Relaxed structures: amorphous Hf62Y23Ti15 oxide

A learned potential made each cell by melting and quenching, and DFT then relaxed it at 0 K.

A cell of the glass, with its volume free (Hf21O64Ti5Y8), relaxed in r2SCAN+rVV10:
98
Lattice="10.7013 0 0 0 10.7013 0 0 0 10.7013" pbc="T T T"
O 1.128 0.512 0.212
O 7.809 3.422 0.346
O 0.342 8.777 0.545
Hf 4.175 0.098 0.642
O 5.139 2.071 0.902
O 5.471 5.05 1.032
Y 10.009 1.711 1.125
O 2.978 9.225 1.119
Hf 1.418 4.237 1.155
O 0.66 6.044 1.231
O 6.706 7.253 1.163
O 7.891 0.921 1.327
Hf 7.523 5.402 1.346
Ti 1.308 9.908 1.505
Ti 6.729 2.291 1.707
O 3.938 6.903 1.725
O 8.209 9.194 1.891
O 3.219 3.929 2.065
O 5.288 9.408 2.105
O 3.043 0.748 2.267
O 0.92 2.709 2.417
O 10.62 0.11 2.601
Ti 6.703 8.43 2.701
O 6.71 3.958 2.836
O 8.589 6.175 2.804
Hf 3.588 8.401 3.007
Y 4.63 5.317 3.119
O 9.043 2.525 3.205
Y 10.503 6.924 3.227
O 1.625 8.965 3.248
O 6.6 1.435 3.422
Hf 2.936 2.347 3.35
Y 8.538 0.133 3.483
O 0.837 4.806 3.774
O 5.629 7.232 3.884
O 3.024 6.772 4.249
O 7.028 9.515 4.228
Hf 10.659 2.979 4.382
Hf 0.748 10.435 4.496
O 4.424 1.741 4.611
Hf 7.407 3.112 4.588
O 1.596 1.67 4.695
O 4.343 9.443 4.687
O 10.12 8.899 4.75
O 3.373 4.042 4.922
Hf 5.725 0.213 5.109
O 9.942 1.01 5.205
O 9.048 3.926 5.406
Hf 1.973 5.473 5.368
O 10.667 6.422 5.441
O 6.026 4.132 5.674
O 7.302 1.473 5.813
Hf 5.234 7.893 5.858
O 1.609 9.672 6.089
Hf 4.399 2.856 6.396
O 0.762 3.965 6.409
Hf 0.3 8.175 6.578
O 6.356 9.422 6.648
O 6.993 6.998 6.651
O 4.826 0.839 6.937
Hf 9.786 5.14 6.927
O 4.444 6.39 7.01
O 1.858 6.769 6.971
Y 8.954 1.037 7.306
O 3.956 8.917 7.277
Y 2.676 0.28 7.443
O 2.718 2.573 7.417
O 9.762 9.67 7.435
Hf 6.196 5.291 7.529
O 9.572 7.09 7.661
Hf 7.987 8.483 7.837
O 5.215 3.539 8.103
O 8.089 4.785 8.055
O 9.645 2.907 8.223
O 0.748 1.007 8.297
Ti 3.125 7.438 8.301
Hf 1.049 3.094 8.483
Hf 5.386 9.97 8.55
O 7.456 10.531 8.486
O 1.317 8.53 8.635
O 0.096 5.026 8.728
O 6.64 8.32 9.313
O 3.729 0.371 9.399
O 5.874 5.68 9.424
Hf 0.135 10.06 9.466
O 3.306 6.16 9.599
O 4.173 8.513 9.616
Ti 8.99 4.07 9.674
O 9.171 8.658 9.677
O 9.32 0.545 10.034
Y 10.63 6.926 9.978
O 2.288 3.588 10.089
Y 4.481 3.899 10.151
O 8.839 5.722 10.513
O 5.943 10.477 10.509
Hf 7.856 9.942 10.627
O 10.532 3.447 10.672
Hf 5.044 7.039 10.66

A cell of the glass, with its volume free (Hf22O66Ti5Y8), relaxed in r2SCAN+rVV10:
101
Lattice="10.8148 0 0 0 10.8148 0 0 0 10.8148" pbc="T T T"
O 7.611 4.42 0.118
O 3.74 5.952 0.063
Hf 10.571 7.131 0.103
Hf 7.096 7.954 0.109
Hf 0.37 10.664 0.573
Hf 5.565 5.232 0.771
O 10.508 5.237 0.824
Y 3.359 8.208 0.921
Hf 4.79 1.885 0.961
Y 0.892 3.356 0.983
O 7.182 9.735 1.047
O 8.629 7.029 1.063
O 10.228 8.966 1.062
O 1.436 7.209 1.268
O 5.617 7.303 1.39
O 2.051 9.989 1.385
O 9.26 2.958 1.492
O 2.949 2.442 1.808
Hf 8.778 4.971 1.85
O 4.574 0.274 1.99
O 0.38 1.251 1.973
O 5.158 3.549 2.216
O 6.795 5.346 2.461
O 1.549 4.516 2.728
Hf 9.164 8.419 2.705
Y 2.549 0.557 3.048
Y 6.361 10.318 3.03
O 6.987 1.681 3.088
O 4.018 5.817 3.125
Y 9.262 1.566 3.312
O 9.509 6.292 3.253
Hf 3.312 3.871 3.365
Y 1.205 6.547 3.413
O 4.742 8.687 3.379
O 8.784 10.264 3.389
Hf 5.721 6.888 3.544
O 8.546 3.879 3.734
Hf 6.502 3.485 3.847
O 7.409 8.102 3.761
O 10.697 8.371 3.907
O 2.299 8.304 4.415
O 2.241 2.465 4.475
O 1.017 0.193 4.705
O 4.258 0.153 4.815
O 4.755 3.658 4.903
O 6.654 5.353 4.947
O 0.126 5.311 5.146
Hf 8.912 5.456 5.095
O 6.81 10.2 5.214
Hf 3.961 8.997 5.257
O 9.953 2.176 5.353
Hf 0.74 9.172 5.507
O 5.049 7.288 5.585
Ti 8.131 8.97 5.561
Ti 1.012 1.857 5.663
O 2.829 5.361 5.721
O 7.007 2.26 5.841
O 8.829 7.221 5.886
Hf 5.683 0.65 6.284
Hf 4.941 5.28 6.266
O 9.713 9.648 6.284
Ti 1.251 5.283 6.563
Ti 8.642 2.564 6.809
O 0.679 7.352 6.751
O 8.845 4.416 6.908
O 2.384 9.243 6.861
O 0.994 3.478 6.985
O 4.866 9.605 7.097
O 1.521 1.034 7.219
O 7.416 8.679 7.236
O 4.337 1.553 7.426
O 6.559 6.042 7.449
O 9.643 1.625 7.901
O 4.707 4.074 7.9
Y 9.552 8.045 7.946
O 4 6.667 7.973
Hf 5.69 7.93 7.97
O 6.698 0.67 8.183
Hf 2.151 7.712 8.241
O 1.69 5.703 8.449
Y 3.109 0.001 8.509
Hf 0.643 2.305 8.651
O 7.522 3.124 8.68
Hf 7.754 5.141 8.795
Hf 5.545 2.346 8.852
O 9.293 6.283 9.24
Hf 3.374 4.838 9.279
O 0.516 8.186 9.369
O 3.149 8.817 9.608
O 5.964 9.067 9.614
O 8.555 8.947 9.713
O 1.214 0.697 9.79
O 2.033 3.418 9.798
O 10.13 3.2 9.913
O 6.365 6.332 9.89
Hf 7.446 10.643 9.917
O 4.272 1.159 9.988
O 4.888 3.681 10.389
O 9.156 0.758 10.638
Ti 8.572 2.585 10.623
O 6.704 1.669 10.738

A cell of the glass, with its volume free (Hf21O64Ti5Y8), relaxed in r2SCAN+rVV10:
98
Lattice="10.674 0 0 0 10.674 0 0 0 10.674" pbc="T T T"
Hf 0.294 6.185 0.219
O 9.605 7.727 0.204
O 5.858 2.234 0.303
O 0.883 3.013 0.313
O 1.651 7.766 0.28
O 5.727 4.952 0.416
Hf 4.235 6.467 0.376
Y 3.955 0.922 0.543
O 2.365 5.279 0.469
O 5.829 7.724 0.516
Y 7.654 6.54 0.848
Y 9.928 1.752 1.329
Ti 0.986 9.262 1.264
O 8.143 2.806 1.545
O 2.656 9.896 1.464
Ti 6.535 3.424 1.68
O 0.133 5.355 1.963
Y 1.819 3.919 2.197
O 5.08 10.595 2.202
O 3.834 7.475 2.295
O 0.032 10.616 2.262
O 8.01 10.547 2.421
O 7.163 5.038 2.537
O 2.933 1.918 2.597
O 4.096 4.374 2.646
O 0.345 8.208 2.675
Ti 3.954 9.306 2.923
O 5.929 2.32 3.056
O 8.597 7.354 3.135
O 10.663 2.688 3.258
Hf 9.244 9.287 3.363
Hf 0.139 6.456 3.646
Hf 6.54 0.387 3.674
O 2.019 5.786 3.785
Hf 4.048 6.049 3.807
Hf 4.17 2.824 4.025
O 5.952 6.797 3.979
Y 1.266 0.845 4.061
Ti 7.58 5.856 4.139
O 9.4 5.185 4.189
O 2.641 9.709 4.163
O 5.278 9.511 4.31
O 8.008 1.693 4.791
Hf 9.472 3.302 4.813
O 10.418 10.016 4.847
O 7.796 9.709 4.934
O 2.399 2.558 4.98
O 7.469 4.191 5.287
O 4.373 4.542 5.255
O 5.225 1.599 5.418
O 0.141 7.235 5.504
O 3.972 7.286 5.477
Hf 5.946 8.189 5.716
O 10.451 1.792 5.817
O 7.58 6.933 5.824
Y 2.016 8.336 5.899
O 0.365 4.271 5.971
Hf 9.04 0.31 6.075
Hf 6.598 2.69 6.446
Ti 1.51 2.869 6.573
Hf 4.016 5.595 7.035
O 2.167 6.292 7.013
O 1.871 1.037 7.088
Hf 0.122 6.056 7.167
O 5.876 9.56 7.212
O 7.928 1.483 7.342
O 5.54 7.02 7.446
O 2.863 3.758 7.469
O 5.939 4.455 7.497
O 3.114 9.199 7.465
Y 4.122 0.436 7.598
O 9.086 4.657 7.553
Hf 7.48 5.959 7.584
O 9.192 7.201 7.799
O 9.998 10.334 7.772
O 5.532 2.029 8.132
O 0.773 8.036 8.256
O 0.617 2.855 8.406
Hf 0.619 0.856 8.781
O 0.558 5.289 9.087
Hf 5.903 8.525 9.13
Hf 9.533 8.691 9.076
O 3.983 5.237 9.159
Hf 2.283 8.853 9.245
O 7.48 3.401 9.334
Hf 9.439 3.69 9.302
O 7.207 6.847 9.317
O 2.498 0.238 9.449
Y 7.18 1.039 9.447
Hf 5.409 3.678 9.445
O 7.747 9.538 9.374
Hf 2.182 3.979 9.497
O 3.943 7.8 9.584
O 5.173 10.415 9.657
O 9.491 1.596 9.81
O 3.605 2.74 10.014
O 0.343 9.915 10.205
O 9.172 5.116 10.628

A cell of the glass, with its volume free (Hf21O64Ti5Y8), relaxed in r2SCAN+rVV10:
98
Lattice="10.6922 0 0 0 10.6922 0 0 0 10.6922" pbc="T T T"
O 3.669 5.348 0.144
O 0.022 7.29 0.066
O 5.368 7.389 0.116
O 8.124 0.743 0.232
Y 1.258 9.211 0.238
O 2.976 2.719 0.299
O 4.491 10.079 0.337
Y 1.443 5.683 0.649
O 2.769 7.733 0.552
Hf 9.691 1.945 0.711
O 5.863 3.816 0.844
O 7.434 6.172 0.826
Y 6.115 0.859 1.202
Hf 7.758 4.284 1.392
Hf 5.266 5.75 1.432
Ti 9.06 7.876 1.39
O 0.925 1.558 1.587
O 10.357 9.28 1.741
Hf 3.917 8.819 1.91
O 2.216 10.005 2.07
O 9.446 3.454 2.212
O 9.914 6.172 2.213
Hf 2.591 2.658 2.262
O 9.409 0.766 2.414
O 4.444 1.716 2.59
O 7.111 2.381 2.604
O 1.495 4.46 2.646
O 7.869 8.435 2.58
Ti 0.418 0.019 2.816
O 4.177 6.859 2.75
O 5.526 9.998 2.801
O 3.993 4.212 2.856
O 6.595 5.037 2.958
Ti 10.681 5.397 3.598
Hf 5.642 3.359 3.75
Hf 8.847 2.227 3.756
O 2.316 1.534 4.038
O 1.358 6.687 3.97
O 3.472 9.018 3.974
Hf 7.037 9.439 4.148
Hf 4.073 0.396 4.19
Hf 3.26 5.586 4.218
O 0.487 9.658 4.344
O 10.437 1.262 4.581
O 7.935 0.554 4.71
O 10.193 3.719 4.687
O 9.372 6.011 4.927
O 7.541 3.292 5.045
Hf 1.849 8.388 5.035
O 4.97 1.999 5.107
O 8.848 8.887 5.104
O 4.933 4.887 5.199
O 6.483 7.839 5.332
O 2.116 4.405 5.45
O 5.571 10.271 5.375
Y 1.182 2.411 5.775
Hf 9.681 10.555 5.809
Ti 8.827 4.309 5.91
O 3.076 6.884 5.972
Hf 8.238 7.267 6.047
O 2.851 9.967 6.146
Y 6.431 1.296 6.666
O 7.57 5.468 6.748
Y 4.727 8.708 6.671
O 0.713 8.295 6.804
O 0.557 0.61 6.977
Hf 5.608 5.073 7.141
O 9.212 3.144 7.224
O 8.362 0.256 7.274
Hf 1.921 5.342 7.251
O 10.543 5.583 7.402
O 5.805 3.205 7.552
Hf 1.671 9.845 7.802
O 1.269 3.459 7.92
O 8.501 7.919 7.932
O 5.412 10.394 8.008
O 3.758 5.171 8.127
O 5.56 7.207 8.083
O 3.429 1.838 8.476
O 3.276 8.703 8.539
Hf 10.387 7.239 8.728
Hf 9.835 4.043 8.919
O 1.714 6.489 8.998
O 0.049 9.271 9.039
O 6.218 5.14 9.237
Ti 4.303 0.274 9.344
Y 8.788 10.295 9.253
O 9.004 5.825 9.369
Hf 1.711 2.156 9.53
Hf 7.156 6.863 9.549
Hf 3.852 6.96 9.461
O 2.164 0.11 9.608
O 10.44 1.416 9.615
Y 4.767 3.479 9.641
O 5.537 1.464 9.939
O 8.565 3.395 10.392
O 0.551 3.863 10.387
O 8.269 8.443 10.493

A cell of the glass, with its volume free (Hf22O68Ti6Y8), relaxed in r2SCAN+rVV10:
104
Lattice="10.8668 0 0 0 10.8668 0 0 0 10.8668" pbc="T T T"
O 8.183 1.521 0.214
O 2.736 3.532 0.716
O 8.053 4.039 0.716
O 0.511 7.056 0.654
O 0.66 0.225 0.899
Ti 6.61 2.401 0.947
Hf 0.971 8.993 0.926
O 3.021 9.035 0.984
O 5.361 4.016 1.268
O 7.728 7.775 1.34
Ti 4.073 10.703 1.35
Hf 1.242 2.267 1.382
O 0.199 4.314 1.417
Hf 9.419 0.239 1.474
Y 6.79 5.795 1.485
O 5.645 0.89 1.664
O 10.024 9.106 1.812
O 2.58 6.104 1.864
O 2.867 1.023 2.091
O 10.175 2.04 2.077
O 7.808 10.262 2.301
Hf 9.207 3.818 2.381
Hf 3.584 7.784 2.487
Hf 0.525 6.472 2.651
O 4.849 9.476 2.704
Y 3.7 4.43 2.771
O 9.407 5.986 2.768
O 5.115 6.424 2.795
O 7.501 2.193 2.858
O 1.538 8.29 2.944
Hf 8.549 8.502 3.114
O 7.423 4.683 3.36
Hf 6.48 0.287 3.503
O 1.82 2.906 3.561
O 4.812 2.462 3.686
O 10.183 10.704 3.806
O 1.388 5.426 4.119
Hf 3.104 1.428 4.213
O 10.261 7.778 4.226
O 9.901 3.937 4.261
O 7.423 7.148 4.423
Hf 6.527 3.29 4.493
O 3.581 7.47 4.537
O 2.187 10.507 4.498
Ti 0.442 9.517 4.593
O 4.749 0.119 4.723
O 7.731 9.696 4.737
O 4.715 4.723 4.859
Hf 9 5.8 4.926
Ti 0.69 3.718 5.016
Hf 5.477 6.611 4.974
O 7.109 1.381 5.193
Hf 3.711 9.347 5.423
Y 9.301 0.62 5.834
O 7.899 4.31 5.801
O 5.53 8.508 5.788
O 0.179 2.201 5.913
O 3.324 2.081 6.112
Y 1.751 6.446 6.089
O 10.573 5.421 6.243
O 1.997 8.623 6.205
O 10.672 9.868 6.177
O 1.941 4.178 6.406
O 5.741 3.151 6.514
Hf 7.449 8.547 6.548
Y 5.301 1.068 6.619
O 8.868 7.149 6.633
Hf 3.94 4.048 6.899
O 6.282 6.178 6.859
O 3.694 6.084 7.07
O 3.924 10.146 7.312
O 8.156 10.259 7.389
Hf 7.154 4.259 7.649
Y 1.261 2.462 7.872
O 0.991 7.248 8.141
Hf 10.027 6.347 8.167
Hf 2.022 9.105 8.18
O 1.525 0.276 8.307
O 6.312 8.32 8.337
O 7.837 2.529 8.432
O 6.053 0.536 8.462
O 9.968 1.298 8.524
O 3.21 3.15 8.633
O 5.365 4.56 8.594
Hf 4.985 6.654 8.631
O 8.538 5.077 8.785
O 0.219 4.65 9.028
O 3.685 8.269 9.019
Hf 7.994 0.54 9.137
Hf 5.092 9.849 9.152
O 9.026 7.661 9.413
Ti 0.264 0.326 9.722
O 0.895 9.329 9.835
Y 9.423 3.352 9.852
O 3.698 5.684 10.045
Hf 4.318 3.742 10.245
O 0.679 2.191 10.254
O 5.786 2.368 10.263
O 6.298 6.693 10.311
Ti 7.558 8.086 10.321
O 6.868 9.832 10.28
O 9.477 10.461 10.341
O 4.027 0.053 10.451
Y 1.593 5.409 10.627

A cell of the glass, with its volume free (Hf22O66Ti5Y8), relaxed in r2SCAN+rVV10:
101
Lattice="10.7351 0 0 0 10.7351 0 0 0 10.7351" pbc="T T T"
O 4.899 2.328 0.076
O 3.644 5.388 0.31
Y 5.982 5.478 0.337
O 9.698 5.331 0.369
O 7.386 7.3 0.386
O 8.529 10.089 0.545
O 9.987 7.939 0.77
Hf 3.476 3.404 1.029
Ti 3.337 7.283 1.112
O 7.999 2.009 1.223
O 5.388 10.641 1.177
O 1.834 2.125 1.319
O 0.671 10.476 1.329
Ti 8.674 6.64 1.601
Hf 9.029 3.692 1.669
O 1.654 6.42 1.671
O 3.084 8.949 1.768
Hf 2.532 0.196 1.885
Y 6.16 8.732 1.875
O 5.338 4.022 1.954
O 7.646 5.167 1.962
Hf 9.884 9.545 2.049
O 4.948 6.727 2.08
Y 6.089 1.789 2.246
O 3.877 1.656 2.548
O 0.161 3.653 2.478
O 8.305 8.099 2.776
O 2.992 4.178 2.886
O 9.989 6.07 2.898
O 9.555 0.333 3.41
Hf 1.199 5.33 3.418
Hf 4.712 5.303 3.609
O 8.791 2.942 3.654
O 6.835 10.734 3.689
Hf 10.689 2.087 3.792
O 5.112 8.637 3.8
O 0.033 8.682 3.825
O 1.609 0.618 3.892
O 2.957 6.233 4.149
Hf 3.358 2.523 4.348
O 1.417 3.509 4.612
O 4.978 3.562 4.575
Hf 9.342 7.119 4.559
Ti 5.467 10.03 4.749
Ti 8.506 10.269 4.824
O 4.434 0.853 4.948
O 8.073 5.586 4.95
O 0.385 6.209 5.134
O 7.855 8.635 5.237
Hf 1.197 9.635 5.247
O 5.413 6.261 5.418
O 3.223 9.447 5.506
O 10.407 2.155 5.798
Y 8.31 3.385 5.848
O 8.143 0.799 6.028
Y 3.461 7.258 5.957
O 10.118 10.071 5.973
O 2.843 2.254 6.358
Hf 7.103 6.416 6.556
O 5.633 9.957 6.613
Hf 1.228 3.507 6.653
Hf 3.611 0.383 6.825
O 9.143 7.103 6.76
O 1.41 8.098 6.754
O 6.575 2.427 6.89
O 10.172 4.537 6.97
O 1.538 0.03 7.109
O 2.221 5.251 7.055
Hf 0.243 6.499 7.254
Hf 10.173 0.807 7.433
O 7.438 4.732 7.538
Hf 6.852 0.517 7.629
O 3.999 7.003 8.064
O 4.78 1.358 8.186
O 0.693 2.419 8.23
O 8.852 2.184 8.275
O 6.737 7.497 8.271
O 8.597 10.409 8.389
O 3.751 9.688 8.504
Hf 6.233 3.272 8.678
O 4.883 4.651 8.928
Ti 5.105 8.291 8.868
Y 1.59 9.32 8.924
Hf 3.039 5.41 9.048
O 10.56 7.797 8.998
Y 9.471 4.143 9.06
O 0.765 5.411 9.093
O 6.207 9.8 9.269
O 0.042 0.262 9.417
O 6.83 1.405 9.549
Y 8.411 8.525 9.488
O 2.484 3.45 9.874
Hf 4.809 0.435 10.042
O 7.465 4.076 10.092
O 2.314 7.411 10.099
Hf 8.703 1.092 10.247
Hf 1.227 1.857 10.155
O 2.733 0.323 10.447
O 4.851 7.857 10.602
O 10.094 2.624 10.705
Hf 0.502 6.629 10.7
